Relaxed structures: R-3 BaSnF6(01-12) on F-43m InP(110)

2 cells of BaSnF6(01-12) on 3 of InP(110), with [2-1-10] along [1-1-2]; the film is strained by +4.5% and −1.5% in the plane and −1.1% along its normal. The learned potential PET-MAD placed the film on the substrate, for up to three pairs of terminations. DFT then relaxed up to 6 Å on each side of the interface, with the rest of the substrate held and the rest of the film rigid, and the same atoms of each slab alone.

The interface (12 Ba, 72 F, 33 In, 33 P and 12 Sn atoms), relaxed in r2SCAN+rVV10:
162
Lattice="4.162 5.886 0 -8.3241 5.886 0 0 0 56" pbc="T T F"
P -2.083 4.235 7.036
P 2.079 4.235 7.036
P -2.083 10.121 7.036
In -4.165 5.468 7.697
In -0.003 5.468 7.697
In -4.165 11.354 7.697
In -2.078 2.93 9.256
In -6.24 8.816 9.256
In -2.078 8.816 9.256
P 0.002 1.466 9.356
P -4.16 7.352 9.356
P 0.002 7.352 9.356
P -2.08 4.383 11.39
P 2.082 4.383 11.39
In -4.16 5.865 11.45
In 0.002 5.865 11.45
P -2.08 10.269 11.39
In -4.16 11.752 11.45
P 0 1.472 13.496
In -2.081 2.943 13.496
In 2.081 2.943 13.496
P -4.162 7.357 13.496
P 0 7.357 13.496
In -2.081 8.829 13.496
In 0 0 15.577
P -6.243 4.414 15.577
P -2.081 4.415 15.577
P 2.081 4.415 15.577
In -4.162 5.886 15.577
In 0 5.886 15.577
P 0 1.472 17.658
In -2.081 2.943 17.658
In 2.081 2.943 17.658
P -4.162 7.357 17.658
P 0 7.357 17.658
In -2.081 8.829 17.658
In 0 0 19.739
P -6.243 4.414 19.739
P -2.081 4.415 19.739
P 2.081 4.415 19.739
In -4.162 5.886 19.739
In 0 5.886 19.739
P 0 1.472 21.82
In -2.081 2.943 21.82
In 2.081 2.943 21.82
P -4.162 7.357 21.82
P 0 7.357 21.82
In -2.081 8.829 21.82
P -2.106 4.409 23.892
In -0.002 5.848 23.851
In -4.196 5.895 23.909
P -2.088 10.255 23.933
In -4.147 11.749 23.876
P 2.092 4.381 23.964
P 0.045 1.482 25.929
P -0.036 7.382 25.902
In -2.063 2.89 25.952
P -4.209 7.326 26.051
In -2.148 8.827 26.078
In 2.089 2.997 26.17
In -0.045 5.488 27.523
In -4.159 5.419 27.736
In -4.144 11.611 27.84
P -2.039 4.128 28.142
P -2.151 10.095 28.279
P 2.07 4.407 28.376
F 0.154 1.646 29.337
F -3.86 6.001 29.946
F -3.749 2.856 30.579
F -5.795 7.603 30.902
F -3.74 11.349 30.859
F -1.611 4.986 31.067
Sn 0.626 1.499 31.256
Sn -3.512 4.631 31.378
Ba -3.447 8.804 31.407
Ba 0.739 6.022 31.495
F -1.302 1.624 31.781
F 0.587 3.391 31.86
F -5.438 4.589 31.894
F -3.548 6.316 32.485
F 2.768 4.866 32.748
F -1.265 7.762 32.693
F -3.145 3.777 33.124
F -7.41 6.912 33.158
F -0.915 5.311 33.726
F -5.113 8.278 33.689
F 0.972 7.098 34.046
F -3.214 10.074 33.978
Ba -0.94 2.7 34.473
Ba -5.133 5.657 34.527
Sn -0.955 7.108 34.535
Sn -5.116 10.055 34.534
F 1.287 4.193 35.016
F -2.864 7.182 35.043
F -0.915 8.912 35.335
F 3.245 5.962 35.365
F -2.822 4.547 35.858
F -6.984 7.49 35.858
F -0.638 6.407 36.337
F -4.8 9.35 36.337
F -2.562 2.029 36.802
F -6.724 4.972 36.802
F -0.595 3.788 37.16
F -4.757 6.731 37.16
Sn -2.511 3.818 37.663
Ba 1.649 5.29 37.662
Sn -6.673 6.761 37.663
Ba -2.513 8.233 37.662
F -0.266 0.906 38.166
F -4.428 3.849 38.166
F 1.702 2.663 38.525
F -2.46 5.606 38.525
F -0.22 7.122 38.991
F -4.382 10.065 38.991
F -2.198 3.095 39.47
F -6.36 6.038 39.47
F 0.039 4.604 39.935
F -4.123 7.547 39.935
F 2.007 6.363 40.293
F -2.155 9.306 40.293
Ba 0.089 1.979 40.795
Ba -4.073 4.922 40.795
Sn 0.091 6.393 40.796
Sn -4.071 9.336 40.796
F 2.336 3.481 41.299
F -1.826 6.424 41.299
F 0.142 8.181 41.657
F -4.02 11.124 41.657
F -1.78 3.811 42.124
F -5.942 6.753 42.124
F 0.403 5.67 42.603
F -3.759 8.613 42.603
F -1.521 1.292 43.068
F -5.683 4.236 43.068
F 0.45 3.027 43.445
F -3.712 5.97 43.445
Sn -1.471 3.078 43.91
Sn -5.633 6.021 43.91
Ba 2.66 4.561 44.007
Ba -1.502 7.503 44.007
F -3.392 3.089 44.419
F -7.554 6.032 44.419
F -1.482 4.863 44.75
F -5.644 7.806 44.75
F 0.719 6.357 45.418
F -3.444 9.3 45.418
F -1.125 2.426 45.744
F -5.287 5.37 45.744
F 1.176 3.862 46.269
F -2.986 6.805 46.269
F 3.028 5.712 46.602
F -1.134 8.655 46.602
Ba -3.1 4.203 46.94
Ba -7.262 7.146 46.94
Sn 1.111 5.649 47.237
Sn -3.051 8.592 47.237
F -0.803 5.284 47.592
F -4.965 8.227 47.592
F 1.266 7.516 47.887
F -2.896 10.459 47.887
F 1.613 4.805 48.886
F -2.549 7.748 48.886

The strained slab of R-3 BaSnF6(01-12) alone (12 Ba, 72 F and 12 Sn atoms), relaxed in r2SCAN+rVV10:
96
Lattice="4.162 5.886 0 -8.3241 5.886 0 0 0 33.6" pbc="T T F"
F 0.116 2.42 7.17
F -4.049 5.368 7.173
F -3.704 2.672 8.177
F -7.864 5.613 8.18
F -1.634 4.876 8.467
F -5.795 7.817 8.469
Sn 0.616 1.593 8.822
Sn -3.547 4.537 8.822
Ba 0.66 5.988 9.107
Ba -3.502 8.93 9.108
F -1.301 1.537 9.454
F -5.463 4.481 9.456
F 0.551 3.382 9.775
F -3.61 6.324 9.778
F 2.851 4.804 10.273
F -1.31 7.746 10.273
F -3.151 3.835 10.638
F -7.317 6.78 10.64
F -0.947 5.323 11.288
F -5.108 8.266 11.288
F 0.951 7.103 11.604
F -3.211 10.048 11.603
Ba -0.941 2.696 12.023
Ba -5.104 5.64 12.024
Sn -0.966 7.111 12.114
Sn -5.129 10.054 12.114
F 1.278 4.222 12.583
F -2.883 7.165 12.583
F 3.238 5.97 12.91
F -0.924 8.913 12.91
F -2.827 4.546 13.43
F -6.989 7.489 13.43
F -0.644 6.405 13.909
F -4.806 9.348 13.909
F -2.568 2.028 14.374
F -6.73 4.971 14.374
F -0.6 3.787 14.732
F -4.762 6.73 14.732
Sn -2.516 3.817 15.235
Ba 1.644 5.289 15.234
Sn -6.678 6.76 15.235
Ba -2.518 8.232 15.234
F -0.271 0.905 15.738
F -4.433 3.849 15.738
F 1.697 2.662 16.096
F -2.465 5.605 16.096
F -0.226 7.121 16.563
F -4.388 10.064 16.563
F -2.204 3.094 17.042
F -6.366 6.037 17.042
F 0.034 4.603 17.507
F -4.128 7.546 17.507
F 2.002 6.362 17.865
F -2.16 9.305 17.865
Ba 0.084 1.978 18.367
Ba -4.078 4.921 18.367
Sn 0.086 6.392 18.368
Sn -4.076 9.335 18.368
F 2.33 3.48 18.871
F -1.831 6.423 18.871
F 0.137 8.18 19.229
F -4.025 11.123 19.229
F -1.786 3.809 19.696
F -5.948 6.753 19.696
F 0.398 5.669 20.175
F -3.764 8.612 20.175
F -1.526 1.292 20.64
F -5.688 4.234 20.64
F 0.445 3.026 21.017
F -3.717 5.969 21.017
Sn -1.477 3.077 21.482
Sn -5.639 6.02 21.482
Ba 2.655 4.559 21.578
Ba -1.507 7.503 21.578
F -3.397 3.088 21.991
F -7.559 6.031 21.991
F -1.488 4.862 22.322
F -5.65 7.805 22.322
F 0.713 6.356 22.99
F -3.449 9.299 22.99
F -1.13 2.425 23.316
F -5.292 5.369 23.316
F 1.17 3.861 23.841
F -2.992 6.804 23.841
F 3.022 5.711 24.174
F -1.14 8.654 24.174
Ba -3.105 4.202 24.512
Ba -7.267 7.145 24.512
Sn 1.105 5.648 24.809
Sn -3.057 8.591 24.809
F -0.809 5.283 25.164
F -4.971 8.226 25.164
F 1.26 7.515 25.459
F -2.902 10.458 25.459
F 1.608 4.804 26.458
F -2.554 7.747 26.458
